Relaxed structures from a DFT study of interstitial O near the interface of amorphous Al2O3 on amorphous InGa3Zn2O8

They can include metastable forms and reference structures, such as a clean host or a free molecule. Learned potentials proposed many of the starting structures, and made any amorphous part.

A periodic cell (Al52Ga30In10O159Zn20, charge +2), relaxed in r2SCAN:
271
Lattice="11 0 0 0 11 0 0 0 25.3497" pbc="T T T"
Ga 8.354 3.861 0.174
O 0.393 9.912 0.286
In 2.496 3.851 0.418
Zn 3.633 0.664 0.706
O 5.464 7.055 0.668
Zn 7.992 0.793 0.979
Ga 5.484 5.133 1.005
Ga 3.431 7.251 1.046
O 7.481 8.953 1.009
Ga 9.706 9.126 0.951
O 5.785 3.174 1.21
O 8.978 5.337 1.205
O 1.53 7.7 1.228
O 3.621 5.373 1.278
In 10.988 6.17 1.269
O 8.944 2.67 1.546
O 3 2.273 1.692
Zn 10.922 2.856 1.703
O 3.357 10.08 1.743
O 0.396 0.993 1.78
Zn 1.513 9.665 1.925
O 6.438 0.417 2.139
O 9.111 10.542 2.176
O 9.887 7.777 2.342
O 0.719 4.449 2.374
Ga 6.012 2.091 2.651
O 5.981 5.468 2.828
Zn 8.327 6.351 2.769
O 3.956 7.774 2.82
Ga 10.389 0.351 3.227
Zn 8.728 3.59 3.233
In 7.32 9.917 3.331
Ga 5.626 7.227 3.43
O 7.304 7.856 3.357
Ga 2.796 1.992 3.467
Ga 3.877 9.836 3.477
O 0.445 9.792 3.624
O 4.626 2.511 3.887
Zn 4.715 4.536 3.9
O 0.975 6.704 3.915
O 7.274 2.471 3.957
Ga 10.724 8.051 3.978
O 2.865 0.324 4.135
Ga 1.244 4.807 4.114
O 10.005 1.84 4.287
O 8.786 5.152 4.272
Zn 2.803 7.139 4.378
O 5.469 9.737 4.366
O 1.747 2.954 4.59
O 3.113 5.209 4.776
O 8.627 10.641 4.893
O 3.009 8.913 5.076
Ga 8.276 1.473 5.197
O 5.149 7.206 5.245
Zn 1.649 10.322 5.18
Ga 5.458 2.425 5.594
O 5.866 4.243 5.628
O 10.052 7.979 5.658
Zn 10.687 2.879 5.871
O 0.499 4.684 5.867
Ga 4.698 8.882 6.012
O 6.639 1.141 6.145
In 7.806 4.906 6.125
Zn 4.748 5.813 6.409
O 8.741 2.839 6.488
In 2.409 3.842 6.578
Zn 10.721 6.309 6.621
In 9.044 9.522 6.652
O 0.535 10.302 6.687
O 4.018 2.437 6.764
O 4.554 10.466 7.022
O 7.01 9.111 7.176
O 0.931 2.444 7.447
O 9.107 5.745 7.443
O 1.298 7.054 7.493
Ga 6.344 10.81 7.46
O 6.264 5.982 7.636
Zn 1.483 0.575 7.781
O 3.628 5.098 7.783
O 4.204 8.055 7.825
Ga 0.81 8.757 7.769
O 8.713 0.206 8.052
Ga 4.419 1.905 8.471
In 8.013 2.227 8.465
O 10.064 8.891 8.474
O 6.109 1.198 8.733
Zn 2.873 6.753 8.709
Ga 3.844 9.798 8.692
In 6.16 7.811 8.805
O 3.122 0.729 8.916
O 1.999 9.53 8.897
Ga 5.389 4.82 8.962
O 7.099 4.036 9.055
Ga 0.339 2.739 9.219
Zn 8.754 5.162 9.249
O 9.614 3.236 9.502
O 5.509 9.724 9.618
O 0.204 0.86 9.674
O 4.484 3.287 9.681
Ga 9.552 10.895 9.73
O 1.615 3.952 9.785
O 7.796 7.237 9.948
Ga 9.501 7.905 9.927
O 4.865 6.303 9.971
O 10.133 6.234 10.268
Zn 1.862 0.048 10.376
O 8.205 0.997 10.541
Zn 6.294 0.252 10.589
O 2.17 6.943 10.632
Ga 3.058 3.344 10.83
O 9.772 9.471 10.982
In 0.785 5.424 11.142
O 2.996 9.828 11.303
O 2.415 1.759 11.52
In 9.126 2.573 11.645
Zn 7.796 6.304 11.751
Ga 4.392 6.384 11.761
O 10.98 3.535 11.948
Ga 2.202 8.324 11.903
O 3.494 4.685 12.04
O 5.3 1.052 12.052
O 8.224 4.468 12.134
O 6.05 6.926 12.396
Zn 3.667 0.185 12.518
O 10.287 1.101 12.829
Ga 1.067 1.568 12.819
Ga 9.844 9.106 12.835
O 8.492 7.836 12.947
O 3.482 7.491 12.989
O 0.631 8.339 12.979
O 0.63 5.652 13.258
Ga 6.174 1.887 13.397
O 1.96 0.076 13.497
Ga 6.733 8.259 13.524
O 8.023 2.133 13.61
O 5.986 3.703 13.646
Al 0.055 4.063 13.661
Al 7.829 4.094 13.826
Zn 4.106 4.154 13.761
O 6.582 10.056 13.759
O 1.289 2.875 14.07
Al 0.723 7.062 14.254
O 9.726 10.032 14.418
Ga 9.454 0.955 14.582
O 9.56 4.045 14.59
O 7.516 5.611 14.786
Al 3.753 7.513 14.824
O 4.223 5.719 15.014
O 5.53 1.379 15.107
O 5.793 7.628 15.082
O 3.384 9.322 15.075
Al 2.018 10.487 15.131
O 2.102 6.798 15.266
O 10.359 7.292 15.31
Al 6.502 10.865 15.297
O 3.31 3.44 15.498
Al 5.898 5.801 15.615
Al 8.803 6.5 15.712
Al 1.477 2.518 15.842
O 8.097 0.384 15.902
O 10.569 1.913 15.892
Al 2.578 5.14 15.88
Al 9.98 9.005 15.914
O 2.325 0.962 16.037
O 0.703 9.67 16.045
O 0.881 4.29 16.147
O 8.307 8.225 16.082
Al 4.822 2.713 16.156
Al 9.892 3.59 16.39
O 5.864 4.136 16.47
O 5.782 9.829 16.505
Al 6.63 8.232 16.717
Al 4.111 9.396 16.702
O 8.177 2.89 16.941
O 9.062 5.206 16.934
O 4.115 7.681 16.987
O 6.743 6.388 17.174
Al 7.388 4.432 17.35
Al 8.073 1.23 17.466
O 2.719 5.332 17.624
O 4.394 1.96 17.653
O 2.973 10.21 17.659
O 1.631 2.531 17.809
Al 1.209 9.637 17.775
Al 2.772 1.039 17.919
Al 2.97 7.007 18.135
O 10.281 9.12 18.131
O 10.392 3.475 18.233
Al 1.269 4.346 18.215
O 1.496 7.969 18.239
O 6.637 0.644 18.32
O 6.944 8.563 18.447
O 9.453 0.824 18.503
O 0.986 0.207 18.613
Al 0.02 1.815 18.572
O 0.217 5.745 18.622
Al 7.343 6.856 18.913
Al 10.839 7.459 18.93
Al 9.554 5.053 18.973
O 7.605 4.792 19.08
O 9.093 6.876 19.105
Al 5.23 1.588 19.196
Al 6.488 10.098 19.344
Al 9.558 10.255 19.361
O 3.499 0.959 19.672
O 4.86 9.357 19.701
O 3.583 6.833 19.765
O 1.972 4.253 20.016
O 6.052 2.933 20.13
O 6.077 6.468 20.1
O 8.047 10.063 20.239
O 0.557 1.897 20.291
Al 1.096 0.154 20.495
Al 6.247 4.719 20.515
O 5.803 0.478 20.607
O 2.236 9.755 20.609
O 9.855 4.708 20.712
Al 3.033 5.49 20.74
O 0.278 7.505 20.674
Al 4.993 7.819 20.654
Al 3.916 10.52 20.688
O 10.548 10.313 20.793
Al 1.424 3.057 21.223
O 4.455 4.639 21.379
Al 6.64 1.825 21.48
Al 1.841 8.19 21.545
Al 0.119 5.811 21.565
O 6.339 8.57 21.677
O 1.892 6.289 21.84
O 3.688 8.182 21.911
Al 7.71 9.582 21.912
O 8.337 2.322 21.96
O 7.279 4.882 22.033
Al 8.917 4.13 22.124
O 2.793 2.456 22.24
O 1.131 0.384 22.299
O 0.573 4.038 22.393
O 4.039 10.922 22.504
Al 10.738 10.185 22.616
Al 4.216 3.426 22.657
O 9.202 9.075 22.726
O 7.184 0.109 22.844
O 5.704 2.491 22.834
O 9.92 6.106 22.811
Al 2.608 0.838 23.05
O 0.919 8.815 23.052
O 5.138 6.436 23.395
Al 8.518 1.318 23.451
Al 6.705 5.77 23.461
Al 4.286 7.93 23.515
Al 9.341 7.517 23.591
Al 5.485 10.812 23.582
O 10.047 0.489 23.894
O 9.347 3.81 23.904
Al 0.104 4.014 24.06
O 7.67 7.14 24.104
O 5.47 9.142 24.189
O 4.114 3.556 24.42
O 2.201 0.621 24.713
O 2.965 7.963 24.665
O 7.593 2.015 24.804
Al 5.754 2.616 24.752
O 6.689 4.592 24.835
Al 1.165 8.375 24.801
O 5.145 0.917 24.89
O 0.986 5.192 25.014
O 10.352 7.734 25.039
O 0.555 2.63 25.094
Al 6.552 8.098 25.123
Al 0.499 0.772 25.248
O 8.177 9.8 25.29

A periodic cell (Al52Ga30In10O159Zn20), relaxed in r2SCAN:
271
Lattice="11 0 0 0 11 0 0 0 25.3497" pbc="T T T"
Ga 8.336 3.871 0.195
O 0.369 9.911 0.28
In 2.485 3.852 0.433
Zn 3.627 0.657 0.69
O 5.481 7.092 0.768
O 7.494 8.972 0.936
Ga 9.678 9.12 0.94
Zn 7.969 0.775 0.968
Ga 5.476 5.149 1.005
Ga 3.424 7.273 1.027
O 5.778 3.171 1.209
O 8.971 5.334 1.238
O 3.615 5.393 1.24
O 1.511 7.703 1.205
In 10.98 6.171 1.273
O 8.915 2.673 1.569
O 2.998 2.263 1.688
Zn 10.889 2.843 1.711
O 3.338 10.072 1.72
O 0.371 0.982 1.777
Zn 1.492 9.664 1.913
O 6.422 0.411 2.142
O 9.086 10.53 2.19
O 0.728 4.427 2.348
O 9.871 7.778 2.333
Ga 6 2.089 2.65
O 5.97 5.451 2.834
Zn 8.313 6.356 2.796
O 3.906 7.778 2.816
Ga 10.368 0.343 3.23
Zn 8.692 3.609 3.253
O 7.274 7.865 3.334
Ga 5.594 7.226 3.384
In 7.301 9.921 3.352
Ga 2.798 1.979 3.464
Ga 3.85 9.807 3.456
O 0.43 9.788 3.616
O 4.622 2.508 3.891
Zn 4.727 4.545 3.943
O 0.951 6.686 3.878
O 7.258 2.458 3.966
Ga 10.716 8.042 3.971
O 2.857 0.303 4.114
Ga 1.237 4.778 4.092
O 9.996 1.837 4.288
O 8.754 5.16 4.307
Zn 2.787 7.106 4.389
O 5.439 9.729 4.357
O 1.725 2.909 4.584
O 3.07 5.169 4.714
O 8.63 10.639 4.904
O 2.963 8.896 5.069
Ga 8.279 1.472 5.205
O 5.091 7.181 5.201
Zn 1.632 10.325 5.169
Ga 5.473 2.423 5.59
O 5.882 4.236 5.65
O 10.04 7.976 5.646
O 0.501 4.67 5.841
Zn 10.679 2.883 5.881
Ga 4.648 8.844 5.986
O 6.635 1.117 6.129
In 7.809 4.941 6.199
O 8.739 2.819 6.506
In 2.421 3.846 6.546
Zn 4.791 5.823 6.459
Zn 10.734 6.302 6.608
O 4.023 2.417 6.748
In 9.08 9.538 6.675
O 0.528 10.29 6.686
O 4.534 10.434 6.996
O 7.048 9.127 7.193
O 0.945 2.435 7.45
Ga 6.311 10.793 7.428
O 9.173 5.701 7.487
O 1.332 7.042 7.456
O 6.311 5.98 7.677
Zn 1.491 0.561 7.774
O 3.61 5.071 7.778
O 4.205 8.034 7.818
Ga 0.831 8.729 7.755
O 8.796 0.213 8.09
Ga 4.426 1.912 8.463
In 8.032 2.207 8.494
O 10.092 8.826 8.458
O 6.112 1.174 8.712
Zn 2.866 6.695 8.711
Ga 3.846 9.774 8.678
In 6.169 7.804 8.789
O 3.138 0.721 8.9
O 2.002 9.533 8.88
Ga 5.456 4.813 8.978
O 7.128 3.978 9.131
Ga 0.367 2.725 9.217
Zn 8.764 5.122 9.265
O 9.652 3.213 9.541
O 5.5 9.716 9.611
O 0.233 0.858 9.706
O 4.496 3.284 9.678
O 1.606 3.949 9.827
Ga 9.57 10.922 9.787
Ga 9.506 7.898 9.923
O 4.867 6.286 9.985
O 7.78 7.317 9.989
Zn 1.892 0.029 10.364
O 10.064 6.22 10.369
Zn 6.295 0.245 10.573
O 8.205 1.005 10.572
O 2.096 6.923 10.615
Ga 3.074 3.346 10.83
O 9.804 9.469 10.985
In 0.741 5.39 11.196
O 3.007 9.797 11.295
O 2.441 1.74 11.497
In 9.157 2.6 11.675
Zn 7.853 6.311 11.741
Ga 4.449 6.361 11.781
Ga 2.203 8.289 11.882
O 3.53 4.672 12.049
O 5.311 1.032 12.058
O 0.001 3.532 12.07
O 8.207 4.463 12.139
O 6.092 6.904 12.423
Zn 3.668 0.169 12.505
O 10.287 1.05 12.806
Ga 1.06 1.549 12.771
Ga 9.867 9.12 12.845
O 3.503 7.481 12.971
O 8.522 7.841 12.97
O 0.644 8.344 12.988
O 0.669 5.658 13.297
Ga 6.189 1.871 13.4
O 1.965 0.052 13.479
Ga 6.762 8.249 13.539
O 8.035 2.116 13.618
O 5.993 3.682 13.672
Al 0.165 4.07 13.843
Zn 4.111 4.13 13.771
Al 7.837 4.098 13.828
O 6.594 10.046 13.772
O 1.385 2.79 14.033
Al 0.731 7.082 14.273
O 9.729 10.03 14.439
Ga 9.46 0.948 14.575
O 9.546 4.032 14.59
O 7.515 5.616 14.79
Al 3.77 7.521 14.81
O 4.223 5.719 15.005
O 5.537 1.371 15.116
O 5.792 7.628 15.09
O 3.411 9.324 15.082
Al 2.04 10.488 15.121
O 2.121 6.838 15.272
O 10.367 7.298 15.334
Al 6.505 10.856 15.308
O 3.326 3.445 15.514
Al 5.897 5.804 15.619
Al 8.805 6.507 15.715
Al 1.522 2.522 15.809
Al 2.56 5.154 15.849
O 8.097 0.386 15.909
O 10.578 1.919 15.876
O 0.856 4.312 15.857
Al 9.989 9.012 15.949
O 2.344 0.963 16.035
O 0.723 9.675 16.031
O 8.303 8.228 16.083
Al 4.836 2.713 16.161
Al 9.87 3.586 16.374
O 5.866 4.142 16.479
O 5.785 9.822 16.514
Al 6.633 8.229 16.733
Al 4.117 9.38 16.726
O 9.058 5.206 16.928
O 8.171 2.895 16.952
O 4.119 7.667 17.008
O 6.743 6.389 17.177
Al 7.387 4.445 17.361
Al 8.061 1.233 17.47
O 2.663 5.322 17.597
O 4.4 1.967 17.659
O 2.976 10.217 17.653
O 1.644 2.592 17.758
Al 1.222 9.65 17.762
Al 2.777 1.047 17.908
Al 2.951 6.995 18.139
O 10.281 9.148 18.098
O 10.423 3.498 18.192
O 1.493 7.982 18.222
O 6.632 0.647 18.322
Al 1.294 4.359 18.343
O 9.461 0.845 18.482
Al 0.026 1.831 18.529
O 6.945 8.564 18.457
O 1 0.242 18.573
O 0.226 5.757 18.595
Al 7.348 6.862 18.926
Al 10.85 7.467 18.944
Al 9.566 5.086 18.95
O 7.612 4.804 19.085
O 9.095 6.894 19.076
Al 5.23 1.592 19.208
Al 9.556 10.275 19.344
Al 6.477 10.095 19.366
O 3.487 0.969 19.669
O 4.831 9.376 19.656
O 3.558 6.821 19.767
O 6.052 2.945 20.132
O 1.991 4.261 20.065
O 6.065 6.471 20.092
O 0.576 1.927 20.245
O 8.056 10.101 20.221
Al 1.1 0.181 20.472
Al 6.244 4.731 20.53
O 5.803 0.493 20.61
Al 5.007 7.856 20.641
O 2.213 9.768 20.587
O 9.881 4.733 20.68
O 0.28 7.541 20.665
Al 3.894 10.507 20.674
Al 3.031 5.524 20.815
O 10.547 10.361 20.768
Al 1.403 3.059 21.25
O 4.465 4.653 21.405
Al 6.653 1.84 21.485
Al 0.122 5.878 21.535
Al 1.821 8.179 21.524
O 6.338 8.603 21.641
O 1.883 6.273 21.918
O 3.678 8.203 21.882
Al 7.701 9.591 21.886
O 8.346 2.361 21.968
O 7.286 4.905 22.038
Al 8.965 4.216 22.14
O 1.125 0.423 22.275
O 2.787 2.474 22.253
O 0.503 3.998 22.405
O 4.03 10.934 22.489
Al 10.734 10.201 22.586
Al 4.215 3.436 22.669
O 9.2 9.082 22.698
O 7.185 0.132 22.828
O 5.706 2.506 22.836
O 9.872 6.098 22.769
Al 2.603 0.845 23.043
O 0.915 8.843 23.041
Al 8.517 1.342 23.444
Al 6.681 5.78 23.463
O 5.129 6.454 23.468
Al 4.27 7.934 23.485
Al 9.321 7.521 23.565
Al 5.482 10.807 23.562
O 10.046 0.502 23.877
O 9.332 3.839 23.939
Al 0.09 3.999 24.079
O 7.661 7.144 24.101
O 5.443 9.149 24.191
O 4.103 3.541 24.431
O 2.185 0.613 24.701
O 2.954 7.983 24.651
O 7.588 2.021 24.806
Al 5.747 2.612 24.755
O 6.68 4.606 24.849
Al 1.15 8.382 24.784
O 5.142 0.911 24.876
O 0.971 5.186 25.017
O 10.335 7.732 25.015
O 0.542 2.62 25.108
Al 6.511 8.078 25.108
Al 0.484 0.765 25.242
O 8.197 9.863 25.259

A periodic cell (Al52Ga30In10O159Zn20, net moment 2 μB), relaxed in r2SCAN:
271
Lattice="11 0 0 0 11 0 0 0 25.3497" pbc="T T T"
Al 6.67 8.206 0.068
O 7.914 9.498 0.097
Ga 8.288 3.801 0.191
O 0.299 9.888 0.27
In 2.366 3.815 0.423
O 5.368 6.927 0.381
Zn 3.52 0.752 0.609
Zn 7.47 0.319 0.799
Ga 9.592 9.144 0.866
Ga 5.39 5.065 1.022
Ga 3.243 7.16 0.983
O 5.726 3.14 1.222
O 3.533 5.321 1.214
O 1.417 7.693 1.188
O 8.816 5.296 1.418
In 10.895 6.183 1.366
O 8.933 2.765 1.583
O 3.352 10.121 1.623
O 2.931 2.274 1.708
O 0.287 0.933 1.773
Zn 10.87 2.788 1.851
Zn 1.512 9.62 1.906
O 6.834 8.129 2.134
O 8.91 10.59 2.14
O 9.79 7.835 2.228
O 6.083 0.362 2.402
O 0.686 4.42 2.385
Ga 6.021 2.192 2.725
O 3.739 7.7 2.697
O 5.897 5.589 2.773
Zn 8.188 6.755 2.926
Zn 8.569 3.983 3.01
Ga 4.457 10.45 3.013
Ga 5.459 7.421 3.236
Ga 10.233 0.354 3.25
Ga 2.853 2.12 3.503
In 7.519 9.742 3.556
O 0.375 9.802 3.555
O 7.388 2.672 3.814
O 0.743 6.721 3.785
O 4.642 2.699 3.917
O 3.251 0.41 4.063
Ga 1.195 4.84 4.115
Zn 4.767 4.77 4.091
Ga 10.494 8.102 4.075
O 10.067 1.973 4.208
Zn 2.603 7.222 4.23
O 5.477 9.451 4.164
O 8.55 5.361 4.263
O 8.634 8.22 4.533
O 1.762 2.965 4.649
O 2.996 5.31 4.734
Zn 1.85 10.341 4.777
O 8.776 10.863 4.882
Ga 8.309 1.683 5.126
O 5.253 7.162 5.077
O 2.8 8.701 5.464
Ga 5.314 2.473 5.684
O 5.827 4.242 5.746
Zn 10.765 2.854 5.843
O 0.44 4.735 5.843
O 6.583 1.179 5.877
Ga 4.694 8.818 5.906
O 10.817 8.253 5.989
In 7.783 5.029 6.203
O 8.737 2.972 6.458
Zn 4.806 6.043 6.53
In 9.092 9.389 6.538
O 1.083 10.595 6.492
In 2.374 4.107 6.649
O 3.836 2.356 6.82
Zn 10.863 6.328 6.86
O 4.689 10.445 6.876
Ga 1.46 8.731 6.97
O 7.064 9.114 7.052
Zn 2.159 0.94 7.2
Ga 6.529 10.886 7.289
O 1.01 2.552 7.421
O 9.159 5.91 7.444
O 1.557 6.897 7.471
O 6.401 6.007 7.653
O 4.425 7.984 7.686
O 8.552 0.295 7.824
O 3.752 5.102 7.825
In 8.065 2.284 8.452
O 9.871 9.15 8.538
O 6.134 1.228 8.599
Ga 4.449 1.922 8.561
O 2.226 9.213 8.622
Ga 4.004 9.783 8.553
In 6.323 7.837 8.749
Zn 2.979 6.839 8.816
O 3.211 0.628 8.881
Ga 5.478 4.852 8.963
O 7.162 4.037 9.139
Ga 0.4 2.634 9.197
Zn 8.804 5.202 9.235
O 9.689 3.239 9.471
Ga 9.53 10.787 9.514
O 5.572 9.689 9.594
O 0.138 0.811 9.656
O 4.536 3.307 9.729
O 1.635 3.918 9.776
O 4.884 6.35 9.939
Ga 9.577 7.95 9.908
Zn 1.652 10.667 9.876
O 7.877 7.21 9.981
O 10.271 6.279 10.137
O 8.244 0.941 10.422
Zn 6.359 0.239 10.5
O 2.271 6.889 10.745
Ga 3.075 3.367 10.845
O 9.823 9.454 11.036
In 0.799 5.385 11.137
O 2.785 9.82 11.161
O 2.448 1.798 11.527
In 9.141 2.518 11.591
Ga 4.326 6.431 11.72
Zn 7.767 6.277 11.76
O 10.977 3.51 11.931
O 5.318 0.996 11.962
Ga 2.16 8.339 11.961
O 8.247 4.441 12.127
O 3.497 4.711 12.051
Zn 3.563 0.228 12.232
O 6.014 6.908 12.388
O 10.28 1.096 12.841
Ga 1.077 1.522 12.771
Ga 9.819 9.076 12.848
O 3.497 7.56 13.011
O 8.471 7.79 12.992
O 0.61 8.299 13.034
Ga 6.141 1.828 13.348
O 0.594 5.61 13.268
O 1.971 0.037 13.461
Ga 6.705 8.232 13.518
O 7.995 2.079 13.565
O 5.972 3.648 13.623
Al 0.027 4.008 13.647
Al 7.813 4.045 13.801
Zn 4.112 4.151 13.754
O 6.574 10.028 13.761
O 1.25 2.817 14.067
Al 0.692 7.01 14.281
O 9.701 10.005 14.436
Ga 9.438 0.927 14.573
O 9.535 3.983 14.591
O 7.494 5.568 14.778
Al 3.736 7.498 14.83
O 4.209 5.702 15.021
O 5.505 1.353 15.084
O 5.771 7.607 15.091
O 3.358 9.288 15.118
Al 2.012 10.47 15.101
O 2.09 6.763 15.269
O 10.338 7.255 15.346
Al 6.473 10.842 15.288
O 3.295 3.418 15.488
Al 5.883 5.777 15.614
Al 8.768 6.476 15.716
Al 1.452 2.489 15.835
O 8.062 0.369 15.903
O 10.541 1.876 15.919
Al 2.564 5.109 15.892
Al 9.965 8.979 15.936
O 2.305 0.936 16.037
O 0.694 9.655 16.035
Al 4.803 2.682 16.141
O 0.87 4.259 16.146
O 8.279 8.201 16.088
Al 9.862 3.555 16.395
O 5.841 4.108 16.465
O 5.755 9.815 16.509
Al 6.601 8.213 16.717
Al 4.087 9.37 16.732
O 9.024 5.169 16.931
O 8.142 2.861 16.963
O 4.112 7.659 17.041
O 6.72 6.364 17.172
Al 7.355 4.406 17.362
Al 8.045 1.199 17.47
O 2.706 5.307 17.639
O 4.381 1.942 17.653
O 2.962 10.197 17.689
O 1.612 2.509 17.817
Al 1.196 9.618 17.761
Al 2.752 1.02 17.92
O 10.248 9.099 18.111
O 10.365 3.446 18.231
Al 1.24 4.332 18.225
Al 2.947 6.981 18.173
O 1.477 7.954 18.232
O 6.609 0.63 18.344
O 6.911 8.548 18.445
O 9.416 0.783 18.512
O 0.962 0.179 18.613
Al 10.99 1.784 18.563
O 0.187 5.728 18.583
Al 7.314 6.84 18.914
Al 10.824 7.432 18.943
Al 9.536 5.048 18.953
O 7.56 4.778 19.093
O 9.058 6.859 19.092
Al 5.202 1.582 19.213
Al 6.457 10.079 19.349
Al 9.505 10.206 19.365
O 3.484 0.947 19.681
O 3.51 6.828 19.827
O 4.851 9.346 19.756
O 1.931 4.243 20.054
O 6.034 6.467 20.103
O 5.988 2.949 20.168
O 0.523 1.868 20.282
O 7.996 10.008 20.265
Al 1.054 0.117 20.489
Al 6.216 4.733 20.545
O 5.781 0.489 20.639
O 2.227 9.735 20.646
O 9.834 4.698 20.688
O 0.261 7.505 20.669
Al 4.973 7.82 20.713
Al 3.892 10.513 20.706
Al 2.963 5.49 20.82
O 10.501 10.291 20.785
Al 1.337 3.048 21.237
Al 6.601 1.844 21.505
O 4.419 4.674 21.475
Al 0.071 5.856 21.532
Al 1.812 8.129 21.558
O 6.283 8.482 21.826
O 1.829 6.229 21.949
Al 7.638 9.522 21.94
O 8.277 2.345 22.025
O 3.677 8.117 21.99
O 7.223 4.923 22.085
O 2.735 2.441 22.236
Al 8.919 4.242 22.164
O 1.067 0.366 22.287
O 0.448 3.968 22.431
Al 10.684 10.147 22.599
O 4.008 10.905 22.55
Al 4.155 3.399 22.687
O 9.775 6.057 22.748
O 9.146 9.034 22.735
O 7.145 0.062 22.888
O 5.652 2.468 22.872
Al 2.538 0.816 23.027
O 0.873 8.805 23.038
Al 8.468 1.286 23.474
Al 6.672 5.768 23.559
O 5.016 6.335 23.601
Al 9.249 7.471 23.591
Al 4.296 7.955 23.607
Al 5.459 10.742 23.62
O 9.997 0.463 23.89
O 9.268 3.834 23.963
Al 0.027 3.986 24.104
O 7.628 7.089 24.26
O 5.446 9.127 24.368
O 4.031 3.455 24.456
O 2.101 0.622 24.683
O 2.883 7.953 24.654
Al 5.718 2.589 24.764
O 6.634 4.498 24.844
Al 1.063 8.341 24.771
O 7.556 1.9 24.892
O 5.196 0.85 24.97
O 10.303 7.68 24.984
O 0.49 2.614 25.133
O 0.856 5.193 25.066
Al 0.395 0.752 25.253
